Relaxed structures: Im-3m Ta(110) on P-4m2 Si3Ge(112) [diamond structure (110)]

11 cells of Ta(110) on 2 of Si3Ge(112), with [1-13] along [1-10]; the film is strained by +0.4% and +0.1% in the plane and −0.2% along its normal. The learned potential PET-MAD placed the film on the substrate, for up to three pairs of terminations. DFT then relaxed up to 6 Å on each side of the interface, with the rest of the substrate held and the rest of the film rigid, and the same atoms of each slab alone.

The strained slab of Im-3m Ta(110) alone (Ta55), relaxed in r2SCAN+rVV10:
55
Lattice="5.4703 0 0 0 15.5087 0 0 0 22.4" pbc="T T F"
Ta 3.214 0.231 6.667
Ta 0.728 1.641 6.666
Ta 3.712 3.05 6.666
Ta 1.225 4.46 6.666
Ta 4.209 5.87 6.666
Ta 1.723 7.28 6.666
Ta 4.707 8.69 6.667
Ta 2.22 10.1 6.666
Ta 5.204 11.51 6.666
Ta 2.717 12.919 6.666
Ta 0.231 14.329 6.666
Ta 4.707 0.935 8.891
Ta 2.22 2.345 8.891
Ta 5.204 3.755 8.891
Ta 2.717 5.165 8.891
Ta 0.231 6.574 8.891
Ta 3.215 7.984 8.891
Ta 0.728 9.394 8.891
Ta 3.712 10.804 8.891
Ta 1.225 12.214 8.891
Ta 4.209 13.624 8.891
Ta 1.723 15.034 8.891
Ta 3.215 0.23 11.201
Ta 0.728 1.64 11.201
Ta 3.712 3.05 11.201
Ta 1.226 4.46 11.201
Ta 4.21 5.87 11.201
Ta 1.723 7.28 11.201
Ta 4.707 8.689 11.201
Ta 2.22 10.099 11.201
Ta 5.204 11.509 11.201
Ta 2.718 12.919 11.201
Ta 0.231 14.329 11.201
Ta 4.706 0.936 13.56
Ta 2.22 2.345 13.56
Ta 5.203 3.755 13.56
Ta 2.717 5.165 13.56
Ta 0.23 6.575 13.56
Ta 3.214 7.985 13.56
Ta 0.728 9.395 13.56
Ta 3.711 10.805 13.56
Ta 1.225 12.214 13.56
Ta 4.209 13.624 13.56
Ta 1.722 15.034 13.56
Ta 3.213 0.227 15.759
Ta 0.726 1.636 15.759
Ta 3.71 3.046 15.759
Ta 1.223 4.456 15.759
Ta 4.207 5.866 15.759
Ta 1.721 7.276 15.759
Ta 4.705 8.686 15.759
Ta 2.218 10.096 15.759
Ta 5.202 11.506 15.759
Ta 2.715 12.915 15.759
Ta 0.229 14.325 15.759
